Relaxed point defects in NbIrGe (Pnma)

Each is one defect in a periodic cell, named by the atoms that it adds and removes. Nearby atoms may have rearranged, and its site needn't be the most stable one. Unless it was free, the lattice is the bulk crystal's, which may come from another functional.

One interstitial Be atom (BeGe24Ir24Nb24), relaxed in r2SCAN with the lattice free:
73
Lattice="-6.4967 0 7.3936 0.0318 0 14.8143 0 11.7273 0" pbc="T T T"
Ir -0.926 2.927 3.244
Ir -0.926 6.844 3.244
Ir -0.931 10.749 3.234
Ge -1.555 0.978 4.618
Ge -1.546 4.886 4.605
Ge -1.555 8.793 4.618
Nb -3.406 2.946 5.019
Nb -3.406 6.826 5.019
Nb -3.387 10.749 5.044
Nb -0.158 2.928 6.102
Nb -0.158 6.843 6.102
Nb -0.165 10.749 6.085
Ge -4.819 0.987 6.466
Ge -4.824 4.886 6.49
Ge -4.819 8.785 6.466
Ir -2.336 0.998 6.943
Ir -2.322 4.886 6.928
Ir -2.336 8.773 6.943
Ir -4.236 10.749 7.837
Ir -4.202 2.932 7.862
Ir -4.202 6.839 7.862
Ge -1.754 2.979 8.326
Ge -1.754 6.793 8.326
Ge -1.816 10.749 8.28
Nb -6.33 0.987 8.71
Nb -6.334 4.886 8.727
Nb -6.33 8.784 8.71
Nb -3.089 0.994 9.796
Nb -3.09 4.886 9.823
Nb -3.089 8.778 9.796
Ge -4.943 2.935 10.204
Ge -4.943 6.837 10.204
Ge -4.939 10.749 10.188
Ir -0.857 10.749 10.529
Ir -0.933 2.94 10.668
Ir -0.933 6.831 10.668
Ir -5.564 0.972 11.559
Ir -5.564 4.886 11.574
Ir -5.564 8.799 11.559
Ge -1.521 0.945 11.99
Ge -1.547 4.886 12.036
Ge -1.521 8.826 11.99
Nb -3.394 2.934 12.429
Nb -3.394 6.837 12.429
Nb -3.384 10.749 12.397
Nb -0.149 2.924 13.488
Nb -0.149 6.848 13.488
Nb -0.139 10.749 13.469
Ge -4.764 0.991 13.878
Ge -4.784 4.886 13.896
Ge -4.764 8.78 13.878
Ir -2.29 0.971 14.336
Ir -2.29 8.8 14.336
Ir -2.277 4.886 14.358
Ir -4.134 2.949 15.273
Ir -4.134 6.822 15.273
Ir -4.145 10.749 15.266
Ge -1.65 2.929 15.719
Ge -1.65 6.842 15.719
Ge -1.634 10.749 15.714
Be -6.207 10.749 15.893
Nb -6.304 1.276 16.088
Nb -6.316 4.886 16.124
Nb -6.304 8.495 16.088
Nb -3.028 1 17.19
Nb -3.033 4.886 17.188
Nb -3.028 8.771 17.19
Ge -4.876 2.976 17.625
Ge -4.876 6.796 17.625
Ge -4.83 10.749 17.667
Ir -5.532 1.005 18.945
Ir -5.532 8.767 18.945
Ir -5.56 4.886 18.98
